Relaxed point defects in YVO4 (I41/a)

Each is one defect in a periodic cell, named by the atoms that it adds and removes. Nearby atoms may have rearranged, and its site needn't be the most stable one. Unless it was free, the lattice is the bulk crystal's, which may come from another functional.

One interstitial Ag atom (AgO112V28Y28, charge +2, atomic moments summing to 0.9 μB), relaxed in r2SCAN:
169
Lattice="0 -5.0279 -11.2035 -2.514 12.5698 -5.6017 12.5698 -2.514 5.6017" pbc="T T T"
V -0.011 6.293 -15.405
O -0.74 5.015 -14.501
O 1.782 5.009 -13.505
O -1.783 7.573 -13.524
Y -0.015 3.77 -12.618
V 2.506 6.289 -12.602
O 3.769 0.501 -11.658
O 1.236 1.996 -11.702
O -1.247 5.565 -11.71
O 3.793 5.574 -11.711
O 1.237 7.046 -11.698
O 3.723 3.118 -10.79
O 3.772 -2.078 -10.741
O 1.079 -0.505 -10.723
O 8.817 3.034 -10.718
O -1.251 3.056 -10.728
O 1.193 4.537 -10.72
O 6.244 4.461 -10.684
O -1.224 8.079 -10.706
V 2.358 -1.258 -9.901
Y 5.005 1.599 -9.908
Y -0.025 -3.782 -9.812
Y -0.048 1.306 -9.803
V 2.461 3.821 -9.81
V 7.557 3.769 -9.797
Y -0.01 6.307 -9.809
Y 5.029 6.29 -9.8
Ag 4.981 -1.139 -9.331
O 6.892 -2.582 -8.972
O 3.079 0.018 -8.958
O 3.233 -4.982 -8.898
O 1.762 -2.494 -8.903
O 8.27 -0.029 -8.889
O 1.771 2.517 -8.912
O 6.832 2.465 -8.896
O 8.278 5.05 -8.898
O 3.232 5.071 -8.911
O 1.769 7.545 -8.902
O -1.798 10.078 -8.888
O 5.778 -5.025 -7.934
O 9.321 -2.549 -7.917
O 0.706 0.048 -7.893
O 10.777 0.021 -7.931
O -0.73 2.509 -7.911
O 4.278 2.51 -7.934
O 9.318 2.487 -7.921
O 5.761 5.031 -7.91
O 0.74 5.06 -7.925
O -0.73 7.535 -7.915
O 4.293 7.512 -7.921
O 0.725 10.085 -7.91
O 4.339 -2.553 -7.724
O 5.711 -0.007 -7.721
Y 2.484 -3.788 -6.972
Y 7.575 -3.81 -7.001
V -0.007 -1.251 -7.002
V 10.045 -1.257 -7.017
Y 2.474 1.293 -6.985
Y 7.564 1.269 -6.972
V 0.009 3.787 -7.01
V 5.025 3.773 -6.99
V 10.051 3.774 -7.02
Y 2.513 6.3 -7.005
Y 7.541 6.29 -7.005
V -0.005 8.808 -6.999
V 5.035 8.786 -7.012
V 5.014 -1.297 -6.704
O 11.344 -7.028 -6.097
O 8.777 -5.587 -6.107
O 1.276 -1.988 -6.098
O 11.317 -1.976 -6.107
O 8.776 -0.522 -6.094
O 6.297 3.015 -6.095
O 1.284 3.05 -6.097
O 3.743 4.508 -6.103
O 8.778 4.502 -6.107
O 1.281 8.086 -6.098
O 6.304 8.051 -6.099
O -1.28 9.547 -6.089
O 3.758 9.507 -6.101
O 6.379 -2.044 -5.987
O 3.677 -0.489 -5.996
O 6.307 -4.52 -5.113
O 11.316 -4.527 -5.132
O 8.79 -3.062 -5.112
O 3.808 -2.971 -5.124
O 1.268 0.535 -5.098
O 6.247 0.459 -5.131
O 3.751 2.004 -5.107
O 8.754 1.988 -5.102
O 6.297 5.538 -5.124
O 1.28 5.564 -5.11
O -1.257 7.044 -5.128
O 3.747 7.01 -5.114
O 8.78 7.008 -5.119
O 1.29 10.608 -5.088
O -1.276 12.061 -5.118
V 5.048 -3.768 -4.198
V 10.063 -3.783 -4.198
Y 2.467 -1.252 -4.166
Y 7.596 -1.263 -4.164
V 5.011 1.247 -4.198
V -0.004 1.259 -4.185
V 10.053 1.273 -4.205
Y 2.504 3.782 -4.2
Y 7.547 3.775 -4.214
V 0.001 6.296 -4.208
V 5.029 6.283 -4.214
V 10.053 6.286 -4.202
Y 2.512 8.787 -4.208
Y 7.556 8.777 -4.213
O 9.323 -5.06 -3.293
O 5.794 -2.507 -3.279
O 10.792 -2.489 -3.307
O 4.267 -0.017 -3.282
O 9.341 -0.003 -3.284
O 0.732 2.54 -3.278
O 5.782 2.519 -3.308
O 10.792 2.549 -3.308
O -0.74 5.013 -3.309
O 4.289 5.003 -3.3
O 9.325 5.006 -3.301
O 0.735 7.567 -3.292
O 5.766 7.565 -3.319
O 4.298 10.028 -3.323
O 11.84 -5.039 -2.324
O 8.296 -2.492 -2.294
O 1.748 0.014 -2.287
O 6.803 -0.008 -2.327
O 3.267 2.527 -2.314
O 8.282 2.549 -2.295
O 1.776 5.001 -2.287
O 6.808 5.022 -2.333
O 3.259 7.547 -2.321
O 8.284 7.539 -2.312
O 6.819 10.025 -2.319
Y 5.044 3.773 -1.478
Y 5.017 8.842 -1.463
Y 5.044 -1.296 -1.44
Y 10.076 -1.26 -1.402
V 2.529 1.264 -1.394
V 7.547 1.257 -1.412
Y -0.044 3.778 -1.431
Y 10.09 3.781 -1.426
V 2.513 6.289 -1.401
V 7.536 6.284 -1.405
Y 10.05 8.794 -1.399
O 11.285 -3.047 -0.491
O 3.812 0.49 -0.525
O 8.819 0.522 -0.499
O 6.283 2.006 -0.481
O 11.307 2 -0.501
O 8.8 5.535 -0.481
O 6.238 7.071 -0.549
O 1.317 2.063 -0.43
O 6.311 -0.575 0.425
O 6.373 4.582 0.408
O 8.86 -2.012 0.488
O 11.303 -0.526 0.487
O 8.944 3.033 0.481
Y 5.073 1.011 1.336
V 7.657 3.736 1.342
V 7.582 -1.288 1.376
Y 10.089 1.224 1.388
Y 10.07 6.29 1.392
O 11.833 -2.542 2.309
O 8.283 -0.002 2.287
O 10.783 0.008 3.281
V 10.065 -1.272 4.192

One interstitial Ag atom (AgO40V10Y10, charge +3), loosely relaxed in HSE06:
61
Lattice="7.5419 2.514 -5.6017 -2.514 7.5419 -5.6017 7.5419 2.514 5.6017" pbc="T T T"
O 4.216 7.622 -7.954
O 5.764 10.061 -7.914
Y 7.533 6.245 -6.967
V 5.016 8.818 -7.01
O 8.836 9.462 -6.249
O 6.266 8.042 -6.099
O 1.283 8.066 -6.092
O 3.756 9.589 -6.123
O 1.254 5.518 -5.136
O 6.244 5.534 -5.067
O 3.743 7.043 -5.124
O 8.74 6.83 -5
O -1.204 7.045 -5.048
O 11.339 10.792 -4.98
Ag 10.07 8.826 -4.781
Y 2.478 3.707 -4.26
Y 2.551 8.874 -4.261
Y 7.541 3.779 -4.225
V 0.054 6.288 -4.194
V 4.97 6.272 -4.206
V 10.039 6.149 -4.133
Y 7.235 8.733 -4.132
V 10.053 11.477 -4.091
O 10.883 7.662 -3.4
O 9.221 9.919 -3.397
O 5.725 2.745 -3.313
O 9.372 4.819 -3.333
O -0.677 5.061 -3.234
O 4.155 5.102 -3.238
O 0.916 7.426 -3.195
O 5.688 7.507 -3.239
O 3.325 2.361 -2.439
O 1.747 4.895 -2.431
O 11.783 5.155 -2.419
O 3.27 7.699 -2.406
O 6.819 5.033 -2.309
O 8.336 7.468 -2.349
O 13.29 7.64 -2.257
O 6.822 9.952 -2.253
V 2.44 6.328 -1.837
V 2.526 1.209 -1.422
Y 5.03 3.823 -1.416
Y 10.032 3.757 -1.414
V 7.541 6.281 -1.399
V 12.56 6.327 -1.419
Y 5.027 8.832 -1.367
Y 10.055 8.795 -1.346
O 3.643 5.65 -0.679
O 1.257 1.962 -0.568
O 13.838 5.585 -0.566
O 8.809 5.508 -0.518
O 6.273 7.043 -0.492
O 11.28 7.015 -0.496
O 3.697 3.077 0.439
O 8.871 3.046 0.483
O 6.208 4.507 0.484
O 11.385 4.487 0.461
V 7.542 3.776 1.326
Y 5.327 6.345 1.483
O 6.876 2.516 2.255
O 8.211 5.033 2.26

One interstitial Ag atom (AgO40V10Y10, charge +2, atomic moments summing to 0.9 μB), loosely relaxed in HSE06:
61
Lattice="7.5419 2.514 -5.6017 -2.514 7.5419 -5.6017 7.5419 2.514 5.6017" pbc="T T T"
O 4.283 7.523 -7.884
O 5.773 10.046 -7.945
Y 7.552 6.305 -7.081
V 5.027 8.803 -7.009
O 8.734 9.593 -6.165
O 1.242 8.092 -6.131
O 6.267 8.059 -6.071
O 3.765 9.538 -6.121
O -1.244 6.971 -5.172
O 8.872 7.101 -5.198
O 1.226 5.502 -5.142
O 6.291 5.484 -5.149
O 3.582 7.013 -5.126
O 11.327 10.638 -5.096
Y 7.587 3.537 -4.287
V 4.872 6.277 -4.32
V 10.163 6.288 -4.279
Y 7.523 9.155 -4.328
Y 2.539 3.762 -4.181
V 0.009 6.266 -4.213
Y 2.499 8.82 -4.208
V 10.06 11.342 -4.196
Ag 7.483 6.417 -3.751
O 9.417 4.997 -3.411
O 5.571 7.546 -3.392
O 0.725 7.563 -3.358
O 5.747 2.583 -3.316
O -0.744 5.021 -3.299
O 4.302 5.061 -3.313
O 10.753 7.528 -3.29
O 9.343 10.04 -3.314
O 6.79 10.077 -2.363
O 3.252 2.561 -2.296
O 1.788 5.051 -2.344
O 11.835 5.053 -2.299
O 3.21 7.576 -2.294
O 13.303 7.558 -2.329
O 8.185 7.553 -2.153
O 6.89 5.013 -2.137
Y 10.061 3.807 -1.474
V 2.502 1.28 -1.428
Y 5.044 3.774 -1.404
V 2.493 6.305 -1.408
V 12.588 6.304 -1.405
Y 5.007 8.802 -1.447
Y 10.019 8.823 -1.415
V 7.529 6.272 -1.126
O 1.256 2.011 -0.502
O 13.871 5.535 -0.55
O 3.752 5.572 -0.495
O 8.905 5.572 -0.422
O 6.183 7.023 -0.414
O 11.375 7.074 -0.448
O 8.75 3.13 0.411
O 3.917 3.082 0.481
O 11.285 4.478 0.511
O 6.296 4.59 0.482
V 7.511 3.819 1.402
Y 4.978 6.325 1.431
O 6.797 2.523 2.258
O 8.281 5.062 2.304

One interstitial Ag atom (AgO40V10Y10, charge +1), loosely relaxed in HSE06:
61
Lattice="7.5419 2.514 -5.6017 -2.514 7.5419 -5.6017 7.5419 2.514 5.6017" pbc="T T T"
O 4.296 7.51 -7.884
O 5.775 10.046 -7.943
Y 7.543 6.301 -7.079
V 5.038 8.793 -7.012
O 1.226 8.094 -6.117
O 6.305 8.086 -6.085
O 3.78 9.522 -6.12
O 8.743 9.589 -6.112
O 6.109 5.503 -5.265
O 9.033 7.06 -5.317
O 1.247 5.544 -5.091
O -1.257 6.967 -5.143
O 3.609 7.004 -5.118
O 11.313 10.603 -5.089
Y 7.559 3.543 -4.263
V 4.907 6.301 -4.278
V 10.196 6.284 -4.282
Y 7.48 9.118 -4.26
Y 2.525 3.788 -4.188
V 0.007 6.28 -4.186
Y 2.511 8.802 -4.196
V 10.044 11.33 -4.203
Ag 7.564 6.358 -3.862
O 9.427 4.989 -3.407
O 5.628 7.609 -3.387
O 5.743 2.547 -3.303
O -0.747 5.017 -3.29
O 4.312 5.04 -3.313
O 0.716 7.582 -3.331
O 10.759 7.562 -3.312
O 9.312 10.065 -3.292
O 3.23 2.581 -2.273
O 11.845 5.039 -2.299
O 1.782 5.079 -2.348
O 13.301 7.528 -2.346
O 3.206 7.565 -2.28
O 6.761 10.108 -2.349
O 6.891 4.97 -2.16
O 8.174 7.652 -2.131
V 2.488 1.293 -1.411
Y 5.059 3.786 -1.408
Y 10.058 3.813 -1.447
V 2.494 6.296 -1.375
V 12.572 6.3 -1.393
Y 5.007 8.788 -1.434
Y 10.019 8.815 -1.407
V 7.529 6.303 -1.227
O 1.215 1.991 -0.493
O 13.849 5.516 -0.523
O 3.815 5.584 -0.529
O 8.873 5.604 -0.457
O 11.275 7.019 -0.522
O 6.194 7.008 -0.442
O 8.759 3.139 0.444
O 3.955 3.066 0.488
O 11.278 4.503 0.517
O 6.284 4.558 0.504
V 7.509 3.821 1.423
Y 4.999 6.311 1.418
O 6.798 2.512 2.267
O 8.275 5.087 2.306

One interstitial Ag atom (AgO40V10Y10, atomic moments summing to 0.9 μB), loosely relaxed in HSE06:
61
Lattice="7.5419 2.514 -5.6017 -2.514 7.5419 -5.6017 7.5419 2.514 5.6017" pbc="T T T"
O 4.279 7.522 -7.931
O 5.745 10.028 -7.904
Y 7.58 6.292 -6.992
V 4.991 8.785 -7.004
O 8.637 9.406 -6.27
O 6.214 8.016 -6.067
O 1.234 8.058 -6.07
O 3.718 9.542 -6.136
O 1.295 5.53 -5.131
O 6.278 5.537 -5.081
O -1.252 7.035 -5.079
O 3.73 7.043 -5.129
O 8.714 6.855 -4.978
O 11.399 10.742 -4.98
Ag 10.054 8.796 -4.663
Y 2.492 3.748 -4.211
Y 7.543 3.775 -4.214
V 0.03 6.281 -4.235
V 4.996 6.289 -4.235
Y 2.531 8.827 -4.21
Y 7.313 8.779 -4.193
V 10.041 6.155 -4.114
V 10.071 11.44 -4.116
O 5.724 2.714 -3.294
O 9.357 4.828 -3.292
O -0.695 5.04 -3.286
O 4.212 5.089 -3.307
O 0.812 7.483 -3.307
O 5.719 7.532 -3.285
O 10.83 7.376 -3.143
O 9.28 10.221 -3.148
O 1.776 4.814 -2.351
O 3.252 2.512 -2.304
O 11.831 5.03 -2.304
O 6.82 5.055 -2.304
O 8.287 7.563 -2.328
O 13.337 7.597 -2.303
O 3.25 7.757 -2.349
O 6.775 10.001 -2.305
V 2.513 6.285 -1.717
V 2.517 1.228 -1.429
Y 10.097 3.682 -1.395
Y 4.984 3.86 -1.389
V 7.575 6.298 -1.404
V 12.565 6.315 -1.43
Y 4.991 8.793 -1.391
Y 10.056 8.796 -1.355
O 3.93 5.681 -0.67
O 1.246 1.957 -0.54
O 8.848 5.543 -0.535
O 13.834 5.584 -0.54
O 11.335 7.024 -0.464
O 6.353 7.069 -0.465
O 8.816 3.039 0.475
O 3.754 3.059 0.503
O 6.267 4.507 0.476
O 11.329 4.484 0.504
V 7.541 3.772 1.37
Y 5.253 6.306 1.408
O 6.824 2.518 2.268
O 8.258 5.026 2.27

One interstitial Cu atom (CuO40V10Y10, charge +3), loosely relaxed in r2SCAN:
61
Lattice="7.5419 2.514 -5.6017 -2.514 7.5419 -5.6017 7.5419 2.514 5.6017" pbc="T T T"
O 4.229 7.555 -7.927
O 5.793 10.065 -7.923
Y 7.542 6.301 -7.072
V 5.003 8.809 -7.015
O 8.71 9.509 -6.154
O 6.201 7.988 -6.074
O 1.261 8.08 -6.111
O 3.749 9.57 -6.105
O 1.173 5.419 -5.259
O -1.232 6.984 -5.2
O 3.584 7.029 -5.125
O 11.314 10.661 -5.104
O 6.489 5.497 -4.956
O 8.591 7.089 -4.951
Y 7.617 3.527 -4.269
V 4.896 6.295 -4.324
V 10.148 6.288 -4.275
Y 7.469 9.075 -4.278
Y 2.564 3.756 -4.189
V 0.01 6.247 -4.25
Y 2.502 8.826 -4.21
V 10.051 11.338 -4.159
Cu 7.505 6.316 -3.659
O 9.41 5.01 -3.395
O 0.758 7.518 -3.36
O 5.656 7.556 -3.424
O 5.762 2.613 -3.304
O -0.762 5.022 -3.316
O 4.292 5.114 -3.269
O 10.754 7.504 -3.257
O 9.306 10.007 -3.305
O 13.308 7.607 -2.353
O 3.296 2.54 -2.331
O 1.77 4.997 -2.343
O 6.905 5.129 -2.303
O 11.835 5.055 -2.289
O 8.138 7.435 -2.302
O 3.233 7.582 -2.293
O 6.771 10.064 -2.328
Y 10.1 3.763 -1.457
Y 4.987 8.833 -1.462
V 2.519 1.281 -1.424
Y 5.042 3.784 -1.422
V 2.476 6.294 -1.432
V 12.608 6.326 -1.421
Y 10.014 8.824 -1.421
V 7.516 6.269 -1.076
O 13.924 5.614 -0.567
O 1.325 2.088 -0.473
O 3.636 5.506 -0.409
O 8.932 5.534 -0.448
O 6.138 7.072 -0.449
O 11.481 7.148 -0.374
O 6.387 4.697 0.324
O 8.775 3.1 0.395
O 3.918 3.088 0.484
O 11.312 4.482 0.49
V 7.532 3.84 1.342
Y 4.958 6.342 1.415
O 6.775 2.578 2.23
O 8.301 5.053 2.29

One interstitial Cu atom (CuO40V10Y10, atomic moments summing to 1 μB), loosely relaxed in r2SCAN:
61
Lattice="7.5419 2.514 -5.6017 -2.514 7.5419 -5.6017 7.5419 2.514 5.6017" pbc="T T T"
O 4.276 7.543 -7.913
O 5.783 10.055 -7.895
Y 7.564 6.291 -6.953
V 5.017 8.803 -6.993
O 8.743 9.472 -6.215
O 1.279 8.049 -6.1
O 6.261 8.035 -6.06
O 3.748 9.557 -6.095
O 1.288 5.533 -5.126
O 6.276 5.529 -5.087
O -1.249 7.043 -5.084
O 3.738 7.04 -5.123
O 8.721 6.999 -5.024
O 11.395 10.598 -5.025
Cu 10.054 8.795 -4.816
Y 2.508 3.73 -4.23
Y 7.538 3.772 -4.183
V 10.057 6.207 -4.154
V 0.031 6.287 -4.21
V 4.996 6.284 -4.211
Y 2.515 8.841 -4.23
V 10.057 11.39 -4.157
Y 7.376 8.776 -4.149
O 5.775 2.646 -3.28
O 9.306 4.9 -3.278
O 4.219 5.052 -3.286
O 0.805 7.521 -3.284
O 10.836 7.6 -3.332
O 9.275 9.998 -3.336
O -0.7 5.041 -3.25
O 5.724 7.531 -3.249
O 1.778 4.907 -2.353
O 11.813 5.065 -2.351
O 3.248 7.663 -2.352
O 3.269 2.476 -2.349
O 6.784 5.028 -2.296
O 8.294 7.538 -2.314
O 13.334 7.587 -2.271
O 6.776 10.008 -2.27
V 2.512 6.286 -1.603
V 2.512 1.245 -1.398
Y 5.016 3.774 -1.41
Y 10.068 3.765 -1.407
V 7.548 6.282 -1.393
V 12.567 6.298 -1.399
Y 5.006 8.79 -1.351
Y 10.056 8.799 -1.413
O 3.825 5.613 -0.618
O 1.243 2.002 -0.495
O 8.818 5.528 -0.497
O 13.834 5.538 -0.498
O 6.308 7.05 -0.457
O 11.288 7.035 -0.496
O 3.79 3.039 0.461
O 8.823 3.034 0.487
O 6.259 4.51 0.49
O 11.29 4.507 0.464
V 7.541 3.771 1.388
Y 5.19 6.313 1.452
O 6.82 2.502 2.303
O 8.26 5.042 2.304

One interstitial Cu atom (CuO112V28Y28, charge +1), loosely relaxed in r2SCAN:
169
Lattice="0 -5.0279 -11.2035 -2.514 12.5698 -5.6017 12.5698 -2.514 5.6017" pbc="T T T"
V -0.011 6.278 -15.404
O -0.74 5.002 -14.497
O 1.78 5 -13.501
O -1.781 7.567 -13.51
V 2.513 1.26 -12.601
Y -0.012 3.767 -12.605
V 2.509 6.278 -12.596
O 3.781 0.517 -11.68
O 1.235 1.997 -11.696
O -1.239 5.556 -11.698
O 3.792 5.557 -11.697
O 1.237 7.029 -11.692
O 3.795 -2.023 -10.685
O 1.182 -0.513 -10.723
O -1.241 3.042 -10.713
O 8.821 3.033 -10.71
O 3.761 3.08 -10.742
O 1.216 4.523 -10.711
O 6.26 4.491 -10.696
O -1.232 8.067 -10.704
Y -0.005 -3.773 -9.803
V 2.453 -1.241 -9.829
Y -0.021 1.276 -9.8
Y 5.011 1.451 -9.838
V 2.49 3.798 -9.801
V 7.553 3.774 -9.799
Y -0.006 6.295 -9.799
Y 5.033 6.287 -9.799
Cu 5.031 -1.262 -9.242
O 3.232 -5.01 -8.886
O 6.831 -2.565 -8.935
O 1.781 -2.507 -8.889
O 8.274 -0.006 -8.888
O 3.223 0.051 -8.933
O 1.775 2.508 -8.902
O 6.822 2.493 -8.885
O 3.24 5.064 -8.898
O 8.282 5.052 -8.895
O 1.778 7.53 -8.895
O -1.789 10.073 -8.887
O 5.774 -5.034 -7.922
O 9.311 -2.539 -7.917
O 0.744 0.023 -7.915
O 10.782 0.017 -7.913
O -0.728 2.497 -7.907
O 4.281 2.522 -7.911
O 9.322 2.488 -7.908
O 5.764 5.048 -7.9
O 0.739 5.053 -7.913
O -0.735 7.525 -7.909
O 4.297 7.514 -7.913
O 0.731 10.076 -7.906
O 4.334 -2.554 -7.808
O 5.721 0.039 -7.809
Y 2.504 -3.778 -6.982
Y 7.556 -3.793 -6.998
V 0.005 -1.254 -7.006
V 10.048 -1.262 -7.006
Y 2.5 1.278 -6.994
Y 7.549 1.267 -6.98
V 0.006 3.777 -7.003
V 5.03 3.782 -6.984
V 10.054 3.772 -7.004
Y 2.511 6.294 -6.998
Y 7.547 6.286 -6.998
V -0.004 8.8 -6.997
V 5.035 8.788 -7.004
V 5.028 -1.258 -6.826
O 11.334 -7.026 -6.09
O 8.777 -5.565 -6.099
O 1.277 -1.993 -6.093
O 11.325 -1.989 -6.099
O 8.777 -0.522 -6.094
O 1.284 3.044 -6.094
O 6.303 3.03 -6.085
O 3.749 4.515 -6.087
O 8.777 4.501 -6.094
O 1.276 8.072 -6.092
O 6.31 8.054 -6.093
O -1.28 9.537 -6.088
O 3.754 9.512 -6.097
O 6.357 -2.009 -6.035
O 3.7 -0.504 -6.034
O 6.306 -4.514 -5.109
O 11.334 -4.513 -5.112
O 3.772 -3.014 -5.108
O 8.788 -3.049 -5.109
O 1.271 0.527 -5.105
O 6.282 0.498 -5.106
O 3.75 2 -5.101
O 8.77 1.989 -5.099
O 6.305 5.543 -5.105
O 1.278 5.555 -5.105
O -1.274 7.025 -5.112
O 3.751 7.015 -5.104
O 8.781 7.012 -5.108
O 1.285 10.588 -5.093
O -1.281 12.046 -5.109
V 5.037 -3.771 -4.197
V 10.063 -3.777 -4.198
Y 2.488 -1.26 -4.18
Y 7.573 -1.26 -4.178
V -0.002 1.256 -4.193
V 5.019 1.254 -4.191
V 10.056 1.262 -4.198
Y 2.508 3.777 -4.196
Y 7.543 3.77 -4.197
V -0.001 6.287 -4.201
V 5.029 6.281 -4.2
V 10.054 6.281 -4.196
Y 2.511 8.789 -4.202
Y 7.554 8.782 -4.202
O 9.327 -5.055 -3.291
O 5.778 -2.499 -3.287
O 10.795 -2.494 -3.295
O 4.279 -0.02 -3.284
O 9.332 -0.015 -3.285
O 0.735 2.535 -3.288
O 5.765 2.53 -3.289
O 10.793 2.539 -3.295
O -0.737 5.007 -3.296
O 4.293 5.003 -3.289
O 9.317 5.006 -3.29
O 0.732 7.562 -3.29
O 5.767 7.557 -3.296
O 4.299 10.021 -3.303
O 11.842 -5.047 -2.311
O 8.287 -2.496 -2.297
O 1.764 -0.013 -2.302
O 6.805 -0.018 -2.31
O 3.251 2.533 -2.298
O 8.279 2.533 -2.299
O 1.778 5.007 -2.298
O 6.803 5.002 -2.296
O 8.281 7.55 -2.304
O 3.253 7.557 -2.311
O 6.811 10.03 -2.311
Y 5.035 -1.286 -1.422
Y 10.07 -1.26 -1.402
V 2.514 1.253 -1.397
V 7.544 1.252 -1.398
Y -0.017 3.769 -1.412
Y 5.027 3.769 -1.42
Y 10.072 3.773 -1.411
V 7.538 6.283 -1.396
Y 5.028 8.815 -1.421
Y 10.052 8.796 -1.397
O 11.299 -3.042 -0.494
O 3.796 0.497 -0.508
O 8.821 0.516 -0.491
O 1.258 2.005 -0.474
O 6.274 1.995 -0.479
O 11.299 1.993 -0.494
O 8.799 5.536 -0.474
O 6.256 7.04 -0.507
O 8.846 -2.01 0.495
O 6.298 -0.569 0.454
O 11.296 -0.526 0.493
O 8.873 3.028 0.479
O 6.263 4.537 0.517
V 7.569 -1.284 1.395
Y 5.042 1.058 1.359
Y 10.075 1.24 1.4
V 7.603 3.756 1.375
Y 10.061 6.285 1.401
O 11.834 -2.54 2.31
O 8.28 0.006 2.298
O 10.789 0.013 3.292
V 10.06 -1.265 4.2

One interstitial Cu atom (CuO112V28Y28, charge +2, atomic moments summing to 0.9 μB), relaxed in r2SCAN:
169
Lattice="0 -5.0279 -11.2035 -2.514 12.5698 -5.6017 12.5698 -2.514 5.6017" pbc="T T T"
V -0.01 6.292 -15.398
O -0.744 5.013 -14.499
O 1.779 5.018 -13.509
O -1.777 7.575 -13.516
Y -0.016 3.77 -12.614
V 2.507 6.289 -12.598
O 3.744 0.491 -11.669
O 1.227 2 -11.702
O -1.25 5.561 -11.706
O 3.792 5.568 -11.706
O 1.236 7.047 -11.696
O 3.741 3.098 -10.768
O 1.152 -0.503 -10.717
O 8.811 3.027 -10.712
O -1.254 3.051 -10.724
O 1.202 4.533 -10.722
O 6.257 4.466 -10.69
O -1.22 8.081 -10.705
O 3.891 -2.042 -10.609
V 2.426 -1.238 -9.858
Y 4.976 1.502 -9.861
Y -0.014 -3.779 -9.805
Y -0.035 1.296 -9.805
V 2.473 3.812 -9.814
V 7.549 3.758 -9.787
Y -0.011 6.3 -9.81
Y 5.035 6.281 -9.795
Cu 5.014 -1.246 -9.265
O 3.198 0.023 -8.951
O 3.235 -4.978 -8.895
O 1.779 -2.48 -8.89
O 6.852 -2.549 -8.946
O 8.268 -0.031 -8.886
O 1.78 2.511 -8.914
O 6.816 2.458 -8.889
O 8.28 5.04 -8.892
O 3.234 5.066 -8.908
O 1.768 7.557 -8.917
O -1.799 10.079 -8.891
O 5.771 -5.011 -7.918
O 9.316 -2.548 -7.917
O 0.738 0.036 -7.913
O 10.773 0.017 -7.923
O -0.726 2.505 -7.911
O 4.282 2.5 -7.903
O 9.311 2.483 -7.913
O 5.764 5.03 -7.904
O 0.737 5.061 -7.922
O -0.732 7.528 -7.914
O 4.295 7.51 -7.919
O 0.721 10.081 -7.918
O 4.348 -2.462 -7.842
O 5.7 -0.067 -7.843
Y 2.495 -3.777 -6.983
Y 7.581 -3.812 -6.994
V 0.004 -1.251 -7.013
V 10.047 -1.263 -7.012
Y 2.474 1.298 -6.988
Y 7.548 1.264 -6.978
V 0.003 3.788 -7.009
V 5.026 3.774 -6.98
V 10.05 3.773 -7.018
Y 2.511 6.301 -7.006
Y 7.544 6.285 -7
V -0.01 8.806 -7.004
V 5.035 8.784 -7.009
V 5.023 -1.266 -6.735
O 11.353 -7.021 -6.095
O 8.783 -5.583 -6.099
O 1.279 -1.988 -6.099
O 11.323 -1.984 -6.103
O 8.767 -0.529 -6.102
O 6.3 3.017 -6.082
O 1.279 3.056 -6.094
O 3.744 4.514 -6.095
O 8.782 4.499 -6.097
O 1.276 8.087 -6.101
O 6.306 8.051 -6.096
O -1.294 9.535 -6.095
O 3.754 9.506 -6.103
O 6.369 -2.044 -6.011
O 3.684 -0.472 -6.015
O 3.824 -2.957 -5.173
O 6.227 0.447 -5.165
O 6.318 -4.521 -5.109
O 11.332 -4.521 -5.121
O 8.796 -3.057 -5.107
O 1.267 0.535 -5.099
O 3.741 2.01 -5.093
O 8.747 1.977 -5.101
O 6.3 5.536 -5.11
O 1.273 5.567 -5.112
O -1.273 7.037 -5.123
O 3.747 7.013 -5.108
O 8.78 7.008 -5.113
O 1.285 10.61 -5.092
O -1.273 12.055 -5.114
V 5.048 -3.763 -4.22
V 10.069 -3.784 -4.194
Y 2.47 -1.251 -4.176
Y 7.589 -1.264 -4.171
V 5.008 1.246 -4.204
V -0.004 1.258 -4.183
V 10.048 1.267 -4.202
Y 2.501 3.788 -4.194
Y 7.543 3.771 -4.201
V -0.006 6.294 -4.206
V 5.025 6.281 -4.205
V 10.054 6.283 -4.199
Y 2.51 8.788 -4.205
Y 7.557 8.775 -4.208
O 9.329 -5.061 -3.29
O 5.786 -2.503 -3.292
O 10.8 -2.495 -3.298
O 4.263 -0.016 -3.286
O 9.338 -0.014 -3.284
O 0.735 2.535 -3.271
O 5.777 2.505 -3.302
O 10.788 2.547 -3.307
O -0.744 5.011 -3.304
O 4.289 5.003 -3.29
O 9.319 5.012 -3.286
O 0.728 7.57 -3.294
O 5.771 7.554 -3.301
O 4.3 10.028 -3.315
O 11.846 -5.046 -2.32
O 8.292 -2.495 -2.296
O 1.75 0.005 -2.289
O 6.799 -0.008 -2.329
O 3.262 2.547 -2.289
O 8.29 2.537 -2.304
O 1.76 5.01 -2.302
O 6.798 4.987 -2.29
O 8.283 7.537 -2.297
O 3.254 7.554 -2.316
O 6.819 10.025 -2.312
Y 5.039 -1.296 -1.442
Y 10.076 -1.262 -1.4
V 2.527 1.26 -1.397
V 7.551 1.253 -1.412
Y -0.028 3.774 -1.418
Y 5.027 3.769 -1.435
Y 10.077 3.778 -1.418
V 2.501 6.291 -1.406
V 7.522 6.28 -1.399
Y 5.02 8.826 -1.442
Y 10.048 8.795 -1.395
O 11.298 -3.047 -0.498
O 3.82 0.509 -0.524
O 8.822 0.517 -0.501
O 6.305 2.021 -0.473
O 11.295 2 -0.502
O 6.227 7.028 -0.524
O 1.331 2.054 -0.419
O 8.735 5.502 -0.432
O 6.312 -0.579 0.424
O 8.861 -2.014 0.493
O 11.303 -0.525 0.491
O 8.89 3.026 0.485
O 6.167 4.553 0.593
Y 5.075 1.02 1.339
V 7.581 -1.29 1.379
Y 10.083 1.229 1.391
V 7.618 3.749 1.358
Y 10.065 6.289 1.397
O 11.831 -2.544 2.309
O 8.274 0.007 2.286
O 10.783 0.011 3.287
V 10.069 -1.273 4.197
